Relaxed structures from a DFT study of C at the coincidence interface of Cu(001) with TiN(001)

They can include metastable forms and reference structures, such as a clean host or a free molecule. Learned potentials proposed many of the starting structures, and made any amorphous part.

A slab (CCu105N36Ti36), relaxed in r2SCAN with the first 31 atoms held:
178
Lattice="-7.5849 5.0566 0 -5.0566 -7.5849 0 0 0 35.75" pbc="T T F"
Ti -5.434 -5.484 12.796
N -3.381 -5.057 12.801
Ti -8.009 -3.838 12.8
Ti -3.754 -2.96 12.795
Ti -10.541 -2.147 12.797
Ti -6.322 -1.265 12.835
Ti -2.104 -0.383 12.797
N -0.001 -0.001 12.756
Ti -8.89 0.43 12.795
Ti -4.635 1.309 12.8
N -2.529 1.681 12.799
N -9.263 2.527 12.801
Ti -7.211 2.954 12.796
N -5.06 3.374 12.799
N -5.921 -3.395 12.881
N -8.451 -1.667 12.879
N -4.193 -0.863 12.879
N -6.724 0.865 12.881
Cu -6.232 -3.709 14.977
Cu -8.767 -1.352 14.977
Cu -3.877 -1.178 14.977
Cu -6.413 1.179 14.977
Cu -6.346 -6.317 15.24
Cu -1.272 -1.289 15.243
Cu -11.373 -1.241 15.243
Cu -6.299 3.787 15.24
Cu -8.835 -3.83 15.317
Cu -3.756 -3.778 15.316
Cu -8.888 1.248 15.316
Cu -3.809 1.3 15.317
Cu -6.322 -1.265 15.42
N -5.481 -5.481 6.498
N -8.009 -3.793 6.5
N -3.796 -2.952 6.5
N -10.538 -2.109 6.499
N -6.323 -1.267 6.511
N -2.108 -0.425 6.499
N -8.85 0.419 6.5
N -4.637 1.26 6.5
N -7.165 2.948 6.499
Ti -1.691 -2.531 6.65
Ti -10.955 -0.001 6.65
Ti -0.002 -0.002 6.642
Ti -2.531 1.687 6.65
Ti -5.058 3.366 6.65
Ti -5.899 -3.369 6.662
Ti -8.425 -1.69 6.662
Ti -4.22 -0.843 6.662
Ti -6.746 0.837 6.662
N -5.9 -3.37 8.629
N -1.689 -2.53 8.606
N -8.426 -1.689 8.629
N -4.219 -0.844 8.63
N -10.956 -0.003 8.606
N -0.002 -0.002 8.594
N -6.745 0.837 8.629
N -2.53 1.685 8.606
N -5.059 3.367 8.606
Ti -5.478 -5.476 8.656
Ti -8.005 -3.793 8.661
Ti -3.796 -2.949 8.661
Ti -10.532 -2.111 8.657
Ti -6.323 -1.266 8.675
Ti -2.114 -0.422 8.657
Ti -8.85 0.416 8.661
Ti -4.64 1.261 8.661
Ti -7.167 2.943 8.656
Ti -5.904 -3.372 10.73
Ti -1.688 -2.527 10.706
Ti -8.428 -1.687 10.732
Ti -4.217 -0.845 10.732
Ti -10.957 -0.005 10.706
Ti -0.002 -0.002 10.709
Ti -6.742 0.84 10.73
Ti -2.529 1.685 10.708
Ti -5.06 3.369 10.708
N -5.477 -5.479 10.764
N -8.006 -3.792 10.775
N -3.797 -2.95 10.774
N -10.535 -2.111 10.765
N -6.323 -1.266 10.804
N -2.111 -0.42 10.766
N -8.849 0.418 10.774
N -4.639 1.26 10.776
N -7.169 2.947 10.765
Cu -7.552 -5.035 16.998
Cu -5.081 -5.044 16.962
Cu -7.583 -2.553 16.995
Cu -10.099 -2.507 16.96
Cu -5.031 -2.527 16.999
Cu -2.55 -2.499 17.006
Cu -10.093 -0.031 17.003
Cu -7.61 -0.004 16.998
Cu -5.061 0.023 17
Cu -2.544 -0.025 16.963
Cu 0 -0.001 16.988
Cu -7.563 2.513 16.962
Cu -5.09 2.505 16.999
Cu -6.323 -6.327 18.771
Cu -8.859 -3.798 18.775
Cu -6.314 -3.787 18.784
Cu -3.791 -3.807 18.777
Cu -11.381 -1.263 18.77
Cu -8.844 -1.28 18.784
Cu -6.321 -1.268 18.784
Cu -3.797 -1.254 18.79
Cu -1.256 -1.268 18.772
Cu -8.851 1.273 18.777
Cu -6.33 1.259 18.79
Cu -3.778 1.27 18.774
Cu -6.314 3.796 18.767
Cu -7.582 -5.053 20.573
Cu -5.062 -5.062 20.566
Cu -12.634 -2.53 20.566
Cu -10.115 -2.529 20.57
Cu -7.587 -2.539 20.577
Cu -5.052 -2.534 20.572
Cu -2.53 -2.53 20.565
Cu -10.109 -0.008 20.567
Cu -7.592 -0.005 20.568
Cu -5.053 0.008 20.567
Cu -2.519 -0.001 20.568
Cu -7.578 2.534 20.568
Cu -5.053 2.527 20.57
Cu -6.318 -1.263 22.339
Cu -3.792 -1.266 22.349
Cu -1.259 -1.266 22.348
Cu -8.846 1.266 22.347
Cu -6.315 -6.325 22.36
Cu -8.85 -3.794 22.367
Cu -6.319 -3.795 22.362
Cu -3.787 -3.803 22.354
Cu -11.378 -1.264 22.356
Cu -8.847 -1.271 22.363
Cu -6.322 1.262 22.351
Cu -3.786 1.266 22.353
Cu -6.314 3.792 22.361
Cu -5.051 -5.059 24.15
Cu -7.577 -2.526 24.149
Cu -5.054 -2.527 24.134
Cu -2.52 -2.528 24.131
Cu -10.098 -0.004 24.145
Cu -7.578 -0.001 24.14
Cu -5.055 -0.001 24.138
Cu -2.529 -0.004 24.137
Cu -7.581 2.525 24.145
Cu -5.057 2.521 24.149
Cu -7.582 5.049 24.147
Cu -7.585 -5.059 24.15
Cu -10.112 -2.529 24.151
Cu -6.315 -6.328 25.933
Cu -8.855 -3.788 25.937
Cu -6.3 -3.798 25.937
Cu -3.773 -3.797 25.92
Cu -11.366 -1.271 25.934
Cu -6.317 -1.267 25.94
Cu -3.789 -1.277 25.923
Cu -1.261 -1.261 25.939
Cu -3.791 1.241 25.939
Cu -8.845 1.265 25.94
Cu -6.317 1.265 25.946
Cu -8.842 -1.251 25.952
Cu -6.331 3.8 25.953
Cu -7.503 -5.133 27.748
Cu -5.04 -5.028 27.674
Cu -5.022 -2.532 27.669
Cu -2.521 -2.53 27.672
Cu -10.085 0.03 27.713
Cu -7.557 0.037 27.684
Cu -5.067 -0.048 27.678
Cu -2.545 -0.035 27.675
Cu -0.055 0.016 27.715
Cu -7.599 2.537 27.681
Cu -10.151 -2.516 27.811
Cu -7.519 -2.47 27.753
Cu -5.091 2.439 27.758
C -8.819 -3.822 28.038
Cu -11.437 -1.193 29.292

A slab (CCu105N36Ti36), relaxed in r2SCAN with the first 31 atoms held:
178
Lattice="-7.5849 5.0566 0 -5.0566 -7.5849 0 0 0 35.75" pbc="T T F"
Ti -5.434 -5.484 12.796
N -3.381 -5.057 12.801
Ti -8.009 -3.838 12.8
Ti -3.754 -2.96 12.795
Ti -10.541 -2.147 12.797
Ti -6.322 -1.265 12.835
Ti -2.104 -0.383 12.797
N -0.001 -0.001 12.756
Ti -8.89 0.43 12.795
Ti -4.635 1.309 12.8
N -2.529 1.681 12.799
N -9.263 2.527 12.801
Ti -7.211 2.954 12.796
N -5.06 3.374 12.799
N -5.921 -3.395 12.881
N -8.451 -1.667 12.879
N -4.193 -0.863 12.879
N -6.724 0.865 12.881
Cu -6.232 -3.709 14.977
Cu -8.767 -1.352 14.977
Cu -3.877 -1.178 14.977
Cu -6.413 1.179 14.977
Cu -6.346 -6.317 15.24
Cu -1.272 -1.289 15.243
Cu -11.373 -1.241 15.243
Cu -6.299 3.787 15.24
Cu -8.835 -3.83 15.317
Cu -3.756 -3.778 15.316
Cu -8.888 1.248 15.316
Cu -3.809 1.3 15.317
Cu -6.322 -1.265 15.42
N -5.481 -5.48 6.497
N -8.009 -3.792 6.499
N -3.796 -2.951 6.499
N -10.537 -2.107 6.498
N -6.323 -1.265 6.511
N -2.108 -0.423 6.498
N -8.849 0.42 6.499
N -4.637 1.261 6.5
N -7.164 2.949 6.497
Ti -1.691 -2.53 6.649
Ti -10.955 0 6.649
Ti -0.002 -0.001 6.641
Ti -2.531 1.688 6.649
Ti -5.058 3.367 6.649
Ti -5.899 -3.368 6.661
Ti -8.425 -1.689 6.662
Ti -4.22 -0.842 6.662
Ti -6.746 0.838 6.662
N -5.9 -3.369 8.628
N -1.689 -2.529 8.606
N -8.426 -1.688 8.629
N -4.219 -0.843 8.629
N -10.956 -0.002 8.605
N -0.002 -0.001 8.594
N -6.745 0.839 8.629
N -2.53 1.686 8.606
N -5.059 3.368 8.606
Ti -5.478 -5.475 8.656
Ti -8.005 -3.792 8.661
Ti -3.796 -2.947 8.66
Ti -10.532 -2.11 8.656
Ti -6.323 -1.265 8.675
Ti -2.114 -0.421 8.656
Ti -8.849 0.417 8.66
Ti -4.64 1.262 8.66
Ti -7.167 2.944 8.655
Ti -5.904 -3.371 10.73
Ti -1.688 -2.526 10.706
Ti -8.428 -1.686 10.731
Ti -4.217 -0.844 10.731
Ti -10.957 -0.004 10.706
Ti -0.002 -0.001 10.709
Ti -6.741 0.841 10.73
Ti -2.529 1.685 10.708
Ti -5.06 3.37 10.707
N -5.477 -5.478 10.764
N -8.006 -3.791 10.776
N -3.797 -2.949 10.774
N -10.535 -2.111 10.766
N -6.322 -1.265 10.804
N -2.111 -0.42 10.765
N -8.849 0.419 10.774
N -4.639 1.261 10.776
N -7.168 2.948 10.764
Cu -7.554 -5.034 16.998
Cu -5.082 -5.041 16.96
Cu -7.585 -2.551 17
Cu -10.101 -2.505 16.962
Cu -5.033 -2.524 16.997
Cu -2.553 -2.496 17.002
Cu -10.093 -0.03 17.003
Cu -7.611 -0.002 17.002
Cu -5.063 0.027 17
Cu -2.546 -0.023 16.96
Cu -0.002 0.002 16.986
Cu -7.563 2.515 16.962
Cu -5.09 2.509 17.001
Cu -6.326 -6.323 18.769
Cu -8.862 -3.794 18.779
Cu -6.313 -3.786 18.786
Cu -3.794 -3.802 18.778
Cu -11.388 -1.258 18.767
Cu -8.85 -1.272 18.788
Cu -6.322 -1.263 18.782
Cu -1.259 -1.261 18.768
Cu -3.799 -1.249 18.79
Cu -8.855 1.281 18.777
Cu -6.332 1.265 18.79
Cu -3.779 1.271 18.774
Cu -6.322 3.802 18.772
Cu -5.061 -7.576 20.571
Cu -7.582 -5.051 20.574
Cu -5.064 -5.06 20.571
Cu -10.126 -2.519 20.567
Cu -7.589 -2.531 20.571
Cu -5.054 -2.527 20.571
Cu -2.533 -2.519 20.565
Cu -10.117 0.002 20.567
Cu -7.595 0.005 20.566
Cu -5.056 0.013 20.57
Cu -2.521 0.005 20.572
Cu -7.586 2.542 20.571
Cu -5.056 2.53 20.567
Cu -6.324 -1.256 22.339
Cu -8.857 1.27 22.349
Cu -6.326 1.274 22.35
Cu -6.321 -6.315 22.374
Cu -8.857 -3.785 22.354
Cu -6.322 -3.789 22.359
Cu -3.793 -3.79 22.352
Cu -11.384 -1.257 22.362
Cu -8.856 -1.263 22.354
Cu -3.796 -1.254 22.353
Cu -1.266 -1.254 22.357
Cu -3.786 1.273 22.353
Cu -6.319 3.802 22.355
Cu -7.583 -2.523 24.137
Cu -5.058 -2.514 24.136
Cu -2.534 -2.519 24.137
Cu -7.588 0.005 24.127
Cu -5.058 0.014 24.135
Cu -7.592 2.535 24.136
Cu -5.059 2.535 24.14
Cu -5.056 -7.582 24.157
Cu -7.589 -5.045 24.156
Cu -5.058 -5.044 24.156
Cu -10.117 -2.522 24.155
Cu -10.118 0.003 24.151
Cu -2.529 0.011 24.156
Cu -8.853 -3.783 25.95
Cu -6.322 -3.757 25.939
Cu -3.797 -3.777 25.942
Cu -8.843 -1.266 25.934
Cu -1.275 -1.283 25.939
Cu -6.32 -1.242 25.922
Cu -3.792 -1.239 25.939
Cu -8.86 1.253 25.925
Cu -6.335 1.272 25.921
Cu -3.809 1.285 25.944
Cu -6.324 3.795 25.942
Cu -6.309 -6.31 25.953
Cu -11.367 -1.259 25.956
Cu -10.056 -2.552 27.716
Cu -7.56 -2.507 27.679
Cu -2.546 -2.547 27.679
Cu -5.038 -2.433 27.681
Cu -10.07 0.024 27.7
Cu -7.577 -0.01 27.67
Cu -5.081 0.043 27.671
Cu -7.606 2.471 27.674
Cu -5.108 2.551 27.679
Cu -7.668 -5.005 27.767
Cu -5.068 -4.896 27.765
Cu -2.588 -0.051 27.767
Cu -7.579 4.934 27.753
C -6.316 -6.309 28.073
Cu -11.398 -1.25 29.214

A slab (CCu105N36Ti36), relaxed in r2SCAN with the first 31 atoms held:
178
Lattice="-7.5849 5.0566 0 -5.0566 -7.5849 0 0 0 35.75" pbc="T T F"
Ti -5.434 -5.484 12.796
N -3.381 -5.057 12.801
Ti -8.009 -3.838 12.8
Ti -3.754 -2.96 12.795
Ti -10.541 -2.147 12.797
Ti -6.322 -1.265 12.835
Ti -2.104 -0.383 12.797
N -0.001 -0.001 12.756
Ti -8.89 0.43 12.795
Ti -4.635 1.309 12.8
N -2.529 1.681 12.799
N -9.263 2.527 12.801
Ti -7.211 2.954 12.796
N -5.06 3.374 12.799
N -5.921 -3.395 12.881
N -8.451 -1.667 12.879
N -4.193 -0.863 12.879
N -6.724 0.865 12.881
Cu -6.232 -3.709 14.977
Cu -8.767 -1.352 14.977
Cu -3.877 -1.178 14.977
Cu -6.413 1.179 14.977
Cu -6.346 -6.317 15.24
Cu -1.272 -1.289 15.243
Cu -11.373 -1.241 15.243
Cu -6.299 3.787 15.24
Cu -8.835 -3.83 15.317
Cu -3.756 -3.778 15.316
Cu -8.888 1.248 15.316
Cu -3.809 1.3 15.317
Cu -6.322 -1.265 15.42
C -10.543 -2.095 5.37
N -5.492 -5.473 6.508
N -8.003 -3.796 6.51
N -3.795 -2.955 6.497
N -6.328 -1.266 6.509
N -2.104 -0.421 6.496
N -8.846 0.429 6.511
N -4.64 1.267 6.497
N -7.172 2.942 6.508
Ti -3.386 -4.986 6.572
Ti -8.356 -1.673 6.586
Ti -0.078 -0.015 6.565
Ti -9.261 2.514 6.65
Ti -5.045 3.294 6.576
Ti -7.579 -5.879 6.651
Ti -5.911 -3.383 6.662
N -10.536 -2.108 6.672
Ti -4.223 -0.841 6.662
Ti -6.761 0.85 6.663
N -7.586 -5.896 8.606
N -3.375 -5.042 8.592
N -5.903 -3.371 8.627
N -1.688 -2.53 8.605
Ti -10.539 -2.108 8.581
N -8.415 -1.684 8.614
N -4.22 -0.842 8.627
N -0.019 -0.003 8.581
N -6.749 0.841 8.627
N -5.056 3.355 8.592
Ti -5.461 -5.487 8.655
Ti -8.024 -3.779 8.66
Ti -3.798 -2.943 8.666
Ti -6.32 -1.264 8.682
Ti -2.117 -0.422 8.661
Ti -8.863 0.4 8.66
Ti -4.641 1.255 8.667
Ti -7.156 2.963 8.655
Ti -7.584 -5.895 10.705
Ti -3.373 -5.061 10.725
Ti -5.907 -3.374 10.726
Ti -1.685 -2.528 10.704
N -10.535 -2.11 10.743
Ti -4.219 -0.843 10.726
Ti -0.004 -0.001 10.725
Ti -6.746 0.843 10.726
Ti -5.059 3.367 10.726
N -5.475 -5.48 10.761
N -8.009 -3.79 10.773
N -3.796 -2.953 10.771
Ti -8.426 -1.685 10.755
N -6.327 -1.266 10.802
N -2.107 -0.419 10.763
N -8.851 0.417 10.771
N -4.641 1.265 10.774
N -7.168 2.951 10.762
Cu -7.554 -5.036 16.999
Cu -5.082 -5.043 16.962
Cu -7.584 -2.554 16.998
Cu -10.1 -2.506 16.961
Cu -5.034 -2.527 16.998
Cu -2.552 -2.497 17.001
Cu -10.094 -0.032 17.001
Cu -7.612 -0.004 16.998
Cu -5.062 0.024 17.001
Cu -2.546 -0.024 16.963
Cu -0.003 -0.001 16.988
Cu -7.564 2.513 16.961
Cu -5.092 2.505 17.001
Cu -6.326 -6.328 18.77
Cu -8.863 -3.798 18.777
Cu -6.314 -3.789 18.788
Cu -3.792 -3.806 18.776
Cu -11.386 -1.263 18.768
Cu -8.848 -1.277 18.787
Cu -6.325 -1.267 18.783
Cu -3.799 -1.256 18.79
Cu -1.261 -1.27 18.771
Cu -8.856 1.276 18.777
Cu -6.336 1.259 18.79
Cu -3.783 1.268 18.779
Cu -6.321 3.797 18.77
Cu -7.584 -5.056 20.573
Cu -5.061 -5.065 20.569
Cu -10.124 -2.526 20.568
Cu -7.591 -2.536 20.576
Cu -5.054 -2.534 20.573
Cu -2.535 -2.53 20.573
Cu -10.115 -0.006 20.569
Cu -7.598 -0.002 20.572
Cu -5.06 0.004 20.57
Cu -2.523 -0.004 20.57
Cu -0.002 0 20.568
Cu -7.585 2.534 20.572
Cu -5.062 2.526 20.57
Cu -6.326 -1.266 22.345
Cu -6.322 -6.323 22.363
Cu -8.858 -3.794 22.354
Cu -6.321 -3.796 22.359
Cu -3.795 -3.801 22.36
Cu -11.382 -1.265 22.364
Cu -8.856 -1.269 22.364
Cu -3.797 -1.265 22.355
Cu -1.265 -1.266 22.357
Cu -8.856 1.264 22.354
Cu -6.327 1.263 22.355
Cu -3.792 1.262 22.351
Cu -6.324 3.794 22.363
Cu -7.594 -5.055 24.145
Cu -7.584 -2.533 24.145
Cu -5.061 -2.527 24.142
Cu -2.532 -2.527 24.145
Cu -7.588 -0.004 24.142
Cu -5.062 -0.002 24.141
Cu -2.535 -0.003 24.143
Cu -7.591 2.522 24.146
Cu -5.061 2.522 24.143
Cu -5.063 -5.057 24.155
Cu -10.116 -2.532 24.156
Cu -10.114 -0.001 24.154
Cu -0.006 -0.004 24.156
Cu -6.328 -6.322 25.942
Cu -8.859 -3.791 25.946
Cu -6.321 -3.798 25.946
Cu -3.796 -3.794 25.943
Cu -11.382 -1.266 25.939
Cu -8.851 -1.269 25.943
Cu -6.324 -1.268 25.938
Cu -3.797 -1.264 25.939
Cu -1.265 -1.263 25.945
Cu -8.858 1.257 25.946
Cu -6.328 1.258 25.939
Cu -3.798 1.262 25.938
Cu -6.325 3.788 25.943
Cu -7.604 -5.057 27.676
Cu -5.089 -5.034 27.706
Cu -10.092 -2.556 27.707
Cu -7.576 -2.534 27.676
Cu -5.056 -2.52 27.675
Cu -2.531 -2.517 27.676
Cu -10.095 0.024 27.706
Cu -7.58 -0.007 27.676
Cu -5.062 -0.002 27.674
Cu -2.544 0.001 27.676
Cu -0.03 -0.03 27.704
Cu -7.592 2.512 27.677
Cu -5.067 2.514 27.674
Cu -11.386 -1.268 29.241

A slab (CCu105N36Ti36), relaxed in r2SCAN with the first 31 atoms held:
178
Lattice="-7.5849 5.0566 0 -5.0566 -7.5849 0 0 0 35.75" pbc="T T F"
Ti -5.434 -5.484 12.796
N -3.381 -5.057 12.801
Ti -8.009 -3.838 12.8
Ti -3.754 -2.96 12.795
Ti -10.541 -2.147 12.797
Ti -6.322 -1.265 12.835
Ti -2.104 -0.383 12.797
N -0.001 -0.001 12.756
Ti -8.89 0.43 12.795
Ti -4.635 1.309 12.8
N -2.529 1.681 12.799
N -9.263 2.527 12.801
Ti -7.211 2.954 12.796
N -5.06 3.374 12.799
N -5.921 -3.395 12.881
N -8.451 -1.667 12.879
N -4.193 -0.863 12.879
N -6.724 0.865 12.881
Cu -6.232 -3.709 14.977
Cu -8.767 -1.352 14.977
Cu -3.877 -1.178 14.977
Cu -6.413 1.179 14.977
Cu -6.346 -6.317 15.24
Cu -1.272 -1.289 15.243
Cu -11.373 -1.241 15.243
Cu -6.299 3.787 15.24
Cu -8.835 -3.83 15.317
Cu -3.756 -3.778 15.316
Cu -8.888 1.248 15.316
Cu -3.809 1.3 15.317
Cu -6.322 -1.265 15.42
N -5.481 -5.48 6.498
N -8.009 -3.792 6.5
N -3.796 -2.951 6.499
N -10.537 -2.107 6.499
N -6.323 -1.265 6.511
N -2.108 -0.423 6.499
N -8.85 0.42 6.5
N -4.637 1.262 6.5
N -7.164 2.949 6.498
Ti -1.691 -2.53 6.649
Ti -10.955 0 6.649
Ti -0.002 -0.001 6.641
Ti -2.531 1.688 6.649
Ti -5.058 3.367 6.649
Ti -5.899 -3.368 6.662
Ti -8.425 -1.689 6.662
Ti -4.22 -0.842 6.662
Ti -6.746 0.838 6.662
N -3.371 -5.058 8.605
N -5.9 -3.369 8.628
N -1.689 -2.529 8.605
N -8.426 -1.688 8.629
N -4.219 -0.843 8.629
N -0.002 -0.001 8.594
N -6.745 0.839 8.629
N -2.53 1.686 8.606
N -5.059 3.369 8.606
Ti -5.478 -5.474 8.656
Ti -8.005 -3.792 8.66
Ti -3.796 -2.947 8.661
Ti -10.532 -2.11 8.656
Ti -6.323 -1.265 8.675
Ti -2.113 -0.421 8.657
Ti -8.849 0.417 8.66
Ti -4.64 1.262 8.66
Ti -7.167 2.944 8.656
Ti -5.903 -3.371 10.73
Ti -1.689 -2.526 10.706
Ti -8.428 -1.686 10.731
Ti -4.217 -0.844 10.731
Ti -10.957 -0.004 10.707
Ti -0.001 -0.001 10.709
Ti -6.741 0.841 10.73
Ti -2.529 1.686 10.708
Ti -5.059 3.37 10.708
N -5.477 -5.478 10.764
N -8.006 -3.791 10.776
N -3.797 -2.949 10.773
N -10.535 -2.11 10.765
N -6.323 -1.265 10.804
N -2.111 -0.42 10.766
N -8.849 0.419 10.773
N -4.639 1.261 10.776
N -7.169 2.948 10.764
Cu -7.555 -5.035 17.002
Cu -5.082 -5.042 16.959
Cu -7.583 -2.552 17
Cu -10.1 -2.505 16.962
Cu -5.033 -2.526 16.996
Cu -2.551 -2.496 17
Cu -10.094 -0.031 17
Cu -7.612 -0.004 16.998
Cu -5.062 0.025 17
Cu -2.545 -0.023 16.963
Cu -0.004 0 16.989
Cu -7.563 2.513 16.962
Cu -5.09 2.507 17.004
Cu -6.326 -6.324 18.773
Cu -8.86 -3.794 18.778
Cu -6.31 -3.789 18.786
Cu -3.79 -3.804 18.775
Cu -11.385 -1.258 18.767
Cu -8.847 -1.272 18.789
Cu -6.322 -1.265 18.784
Cu -3.8 -1.257 18.788
Cu -1.261 -1.268 18.773
Cu -8.856 1.277 18.775
Cu -6.336 1.258 18.789
Cu -3.782 1.267 18.777
Cu -6.32 3.801 18.771
Cu -5.058 -7.579 20.564
Cu -7.584 -5.051 20.572
Cu -5.059 -5.06 20.572
Cu -10.123 -2.518 20.566
Cu -7.585 -2.534 20.572
Cu -5.049 -2.534 20.576
Cu -2.534 -2.53 20.575
Cu -10.114 0.002 20.573
Cu -7.597 0.003 20.573
Cu -5.057 0.004 20.569
Cu -2.525 -0.005 20.566
Cu -7.586 2.535 20.569
Cu -5.06 2.528 20.563
Cu -8.863 -3.785 22.349
Cu -6.32 -1.264 22.342
Cu -3.791 1.266 22.348
Cu -6.324 3.804 22.35
Cu -6.323 -6.324 22.358
Cu -6.317 -3.794 22.361
Cu -3.793 -3.801 22.372
Cu -11.382 -1.257 22.365
Cu -8.854 -1.263 22.358
Cu -3.792 -1.268 22.354
Cu -1.262 -1.261 22.356
Cu -8.853 1.27 22.361
Cu -6.322 1.268 22.351
Cu -7.603 -5.052 24.132
Cu -7.589 -2.522 24.128
Cu -7.568 0 24.135
Cu -5.048 -0.005 24.135
Cu -2.532 -0.009 24.139
Cu -7.582 2.545 24.136
Cu -5.068 2.535 24.133
Cu -5.06 -7.579 24.161
Cu -5.064 -5.059 24.164
Cu -10.128 -2.518 24.157
Cu -5.049 -2.53 24.154
Cu -2.533 -2.528 24.157
Cu -10.107 -0.002 24.164
Cu -6.352 -6.327 25.926
Cu -8.9 -3.773 25.936
Cu -6.381 -3.771 25.908
Cu -8.81 -1.266 25.932
Cu -6.276 -1.278 25.947
Cu -8.801 1.286 25.901
Cu -6.303 1.268 25.923
Cu -3.806 1.269 25.919
Cu -3.797 -3.819 25.97
Cu -11.379 -1.26 25.98
Cu -3.773 -1.264 25.956
Cu -1.27 -1.262 25.974
Cu -6.345 3.806 25.959
Cu -7.738 -5.052 27.669
Cu -5.344 -5.02 27.695
Cu -10.105 -2.521 27.742
Cu -7.597 -2.52 27.676
Cu -7.425 -0.015 27.678
Cu -4.979 0.005 27.684
Cu -2.49 0.026 27.695
Cu -9.819 0.065 27.698
Cu -7.62 2.51 27.688
Cu -5.133 2.526 27.683
Cu -5.074 -2.524 27.785
Cu -2.55 -2.5 27.789
Cu -7.581 5.047 27.753
C -3.797 -3.971 28.201
Cu -11.372 -0.878 29.118
